Relaxed structures from a DFT study of Zn at the coincidence interface of Mo(001) with TiN(001)

They can include metastable forms and reference structures, such as a clean host or a free molecule. Learned potentials proposed many of the starting structures, and made any amorphous part.

A slab (Mo74N36Ti36Zn), relaxed in r2SCAN with the first 26 atoms held:
147
Lattice="6.3013 6.3013 0 -6.3013 6.3013 0 0 0 35.49" pbc="T T F"
Ti 0.128 2.231 12.841
N -2.032 6.373 12.768
Ti 2.118 4.221 12.874
Ti 0.077 6.375 12.884
Ti -2.03 8.482 12.884
Ti 2.101 8.51 12.869
Ti 0.106 10.506 12.869
Ti -2.035 4.213 12.968
N -4.114 4.291 12.956
N 0.045 4.298 12.969
N 4.235 4.281 12.975
N 2.178 6.338 12.975
Ti -4.191 6.37 12.968
Ti 4.269 6.372 12.971
N 0.043 8.448 12.971
N -4.107 8.45 12.969
N 0.029 0.049 13.082
N -2.054 2.132 13.082
Mo -3.588 4.816 15.112
Mo -0.289 4.812 15.117
Mo 2.977 5.08 15.126
Mo -3.592 8.115 15.117
Mo -0.277 8.128 15.126
Mo -0.518 1.585 15.201
Mo 3.044 7.966 15.172
Mo -0.438 11.449 15.172
Zn 1.734 3.84 4.097
N 0.043 2.147 6.545
N -2.045 4.259 6.497
N 2.171 4.274 6.538
N -4.147 6.361 6.497
N 0.054 6.367 6.508
N 4.259 6.363 6.515
N -2.039 8.459 6.508
N 2.161 8.458 6.524
N 0.053 10.566 6.524
Ti 0.054 0.061 6.683
Ti -2.043 2.159 6.683
Ti -4.142 4.264 6.676
Ti 0.042 4.262 6.651
Ti -2.043 6.363 6.65
Ti 2.158 6.371 6.673
Ti -4.144 8.446 6.651
Ti 0.054 8.458 6.674
Ti -2.035 10.562 6.672
N -2.045 6.36 8.646
N 0.056 0.06 8.692
N -2.043 2.16 8.691
Ti 0.064 2.169 8.715
Ti 2.146 4.25 8.675
N -4.14 4.265 8.68
Ti -2.043 4.256 8.665
N 0.052 4.263 8.669
N 4.259 4.261 8.676
Ti -4.15 6.362 8.666
Ti 0.063 6.359 8.677
N 2.157 6.363 8.676
Ti 4.258 6.361 8.695
N -4.142 8.458 8.669
Ti -2.046 8.468 8.677
N 0.054 8.46 8.671
Ti 2.151 8.471 8.704
Ti 0.065 10.556 8.703
Ti 0.039 0.059 10.832
Ti -2.045 2.143 10.834
N 0.057 2.161 10.809
N -2.043 4.249 10.83
Ti -4.12 4.285 10.791
Ti 0.039 4.278 10.785
N 2.155 4.259 10.808
Ti 4.253 4.295 10.811
Ti -2.057 6.349 10.799
N -4.156 6.363 10.83
N 0.064 6.363 10.811
Ti 2.191 6.357 10.81
Ti -4.127 8.444 10.785
N -2.042 8.47 10.811
Ti 0.046 8.452 10.772
N 2.159 8.462 10.812
N 0.057 10.564 10.812
N 4.263 6.367 10.854
Mo 1.242 3.347 16.615
Mo -1.913 6.491 16.564
Mo 1.225 6.498 16.614
Mo -1.907 9.629 16.611
Mo 1.232 9.637 16.626
Mo -1.909 3.366 16.653
Mo -5.039 6.496 16.652
Mo 4.384 6.488 16.807
Mo -3.48 4.924 18.234
Mo -0.338 4.931 18.23
Mo 2.801 4.907 18.233
Mo -3.475 8.068 18.231
Mo -0.343 8.061 18.227
Mo 2.795 8.078 18.247
Mo -0.327 11.202 18.25
Mo -0.325 1.779 18.258
Mo 1.24 3.344 19.793
Mo -1.911 3.352 19.804
Mo -5.054 6.493 19.8
Mo -1.912 6.495 19.769
Mo 1.231 6.491 19.797
Mo -1.915 9.637 19.788
Mo 1.238 9.644 19.807
Mo 4.39 6.493 19.854
Mo -0.336 1.769 21.393
Mo -3.486 4.919 21.382
Mo -0.337 4.92 21.38
Mo 2.812 4.916 21.385
Mo -3.486 8.068 21.384
Mo -0.341 8.068 21.375
Mo 2.814 8.07 21.384
Mo -0.335 11.217 21.39
Mo 1.238 3.345 22.943
Mo -5.064 6.492 22.945
Mo -1.914 3.342 22.96
Mo -1.911 6.493 22.95
Mo 1.239 6.497 22.977
Mo 4.389 6.493 22.976
Mo -1.912 9.645 22.955
Mo 1.238 9.641 22.98
Mo -0.358 1.769 24.528
Mo -3.484 4.903 24.528
Mo -0.341 4.936 24.527
Mo 2.814 4.932 24.525
Mo -3.464 8.067 24.528
Mo -0.328 8.068 24.511
Mo 2.802 8.069 24.512
Mo -0.339 11.203 24.528
Mo -1.934 3.334 26.143
Mo 1.239 3.354 26.066
Mo -5.063 6.482 26.066
Mo -1.892 6.503 26.14
Mo 4.366 6.503 26.144
Mo -1.89 9.634 26.138
Mo 1.237 6.511 26.177
Mo 1.239 9.627 26.179
Mo -0.467 8.068 27.526
Mo 2.93 8.069 27.524
Mo -0.247 1.771 27.649
Mo -0.27 4.829 27.593
Mo 2.743 4.816 27.595
Mo -3.554 5.013 27.595
Mo -3.573 8.068 27.648
Mo -0.268 11.316 27.596
Mo 1.236 3.359 28.992
Mo -5.062 6.48 28.99

A slab (Mo74N36Ti36Zn), relaxed in r2SCAN with the first 26 atoms held:
147
Lattice="6.3013 6.3013 0 -6.3013 6.3013 0 0 0 35.49" pbc="T T F"
Ti 0.128 2.231 12.841
N -2.032 6.373 12.768
Ti 2.118 4.221 12.874
Ti 0.077 6.375 12.884
Ti -2.03 8.482 12.884
Ti 2.101 8.51 12.869
Ti 0.106 10.506 12.869
Ti -2.035 4.213 12.968
N -4.114 4.291 12.956
N 0.045 4.298 12.969
N 4.235 4.281 12.975
N 2.178 6.338 12.975
Ti -4.191 6.37 12.968
Ti 4.269 6.372 12.971
N 0.043 8.448 12.971
N -4.107 8.45 12.969
N 0.029 0.049 13.082
N -2.054 2.132 13.082
Mo -3.588 4.816 15.112
Mo -0.289 4.812 15.117
Mo 2.977 5.08 15.126
Mo -3.592 8.115 15.117
Mo -0.277 8.128 15.126
Mo -0.518 1.585 15.201
Mo 3.044 7.966 15.172
Mo -0.438 11.449 15.172
Zn 4.512 6.619 4.152
N 0.06 2.164 6.542
N -2.042 4.261 6.498
N 2.159 4.262 6.516
N -4.144 6.363 6.498
N 0.057 6.362 6.504
N 4.251 6.355 6.546
N -2.043 8.463 6.504
N 2.157 8.463 6.527
N 0.057 10.562 6.528
Ti -2.043 2.177 6.659
Ti 2.156 2.161 6.674
Ti -4.145 4.261 6.674
Ti 0.058 4.261 6.674
Ti -6.23 6.362 6.66
Ti -2.044 6.361 6.65
Ti 2.145 6.362 6.668
Ti 0.058 8.462 6.673
Ti -2.044 10.549 6.668
N -2.046 6.36 8.645
N 0.057 0.06 8.687
N -2.044 2.161 8.686
Ti 0.056 2.16 8.717
N 2.158 2.158 8.675
N -4.142 4.264 8.679
Ti -2.044 4.255 8.665
N 0.054 4.262 8.675
Ti 2.153 4.257 8.692
N 4.258 4.262 8.676
Ti -4.151 6.362 8.666
Ti 0.059 6.363 8.677
N 2.158 6.363 8.676
Ti 4.263 6.367 8.675
Ti -2.042 8.464 8.676
N 0.056 8.461 8.67
Ti 2.156 8.465 8.703
Ti 0.059 10.561 8.702
Ti 0.039 0.059 10.837
Ti -2.045 2.143 10.839
N 0.057 2.161 10.809
N -2.044 4.249 10.83
Ti -4.12 4.285 10.79
Ti 0.037 4.279 10.782
N 2.156 4.259 10.808
Ti 4.254 4.295 10.813
Ti -2.058 6.348 10.799
N -4.156 6.362 10.829
N 0.065 6.363 10.809
Ti 2.191 6.358 10.811
Ti -4.127 8.443 10.782
N -2.042 8.471 10.809
Ti 0.046 8.452 10.771
N 2.159 8.463 10.813
N 0.058 10.564 10.813
N 4.263 6.367 10.854
Mo 1.242 3.347 16.615
Mo -1.913 6.491 16.565
Mo 1.224 6.498 16.614
Mo -1.907 9.628 16.611
Mo 1.232 9.637 16.626
Mo -1.909 3.366 16.653
Mo -5.039 6.496 16.653
Mo 4.383 6.487 16.807
Mo -3.481 4.924 18.234
Mo -0.338 4.931 18.23
Mo 2.801 4.907 18.233
Mo -3.475 8.068 18.232
Mo -0.343 8.061 18.228
Mo 2.795 8.078 18.247
Mo -0.325 1.779 18.259
Mo -0.327 11.201 18.25
Mo 1.239 3.344 19.794
Mo -1.911 3.352 19.804
Mo -5.055 6.492 19.8
Mo -1.912 6.495 19.77
Mo 1.231 6.491 19.797
Mo -1.915 9.637 19.789
Mo 1.238 9.644 19.807
Mo 4.39 6.492 19.855
Mo -0.336 1.769 21.393
Mo -3.486 4.918 21.382
Mo -0.337 4.92 21.381
Mo 2.812 4.916 21.385
Mo -3.486 8.068 21.384
Mo -0.341 8.067 21.375
Mo 2.814 8.069 21.384
Mo -0.336 11.217 21.391
Mo 1.238 3.345 22.943
Mo -5.064 6.492 22.945
Mo -1.914 3.342 22.96
Mo -1.912 6.493 22.951
Mo 1.239 6.496 22.977
Mo 4.388 6.493 22.976
Mo -1.912 9.644 22.955
Mo 1.238 9.641 22.98
Mo -0.358 1.769 24.529
Mo -3.484 4.903 24.528
Mo -0.341 4.936 24.527
Mo 2.814 4.931 24.526
Mo -3.464 8.067 24.529
Mo -0.328 8.067 24.511
Mo 2.802 8.069 24.512
Mo -0.34 11.203 24.528
Mo -1.934 3.334 26.143
Mo 1.239 3.354 26.066
Mo -5.063 6.482 26.066
Mo -1.893 6.503 26.14
Mo 4.366 6.503 26.144
Mo -1.89 9.633 26.138
Mo 1.237 6.511 26.177
Mo 1.238 9.626 26.179
Mo -0.467 8.068 27.526
Mo 2.931 8.068 27.525
Mo -0.247 1.771 27.649
Mo -0.27 4.828 27.594
Mo 2.743 4.816 27.595
Mo -3.555 5.012 27.595
Mo -3.573 8.067 27.648
Mo -0.269 11.316 27.596
Mo 1.236 3.359 28.992
Mo -5.062 6.479 28.99
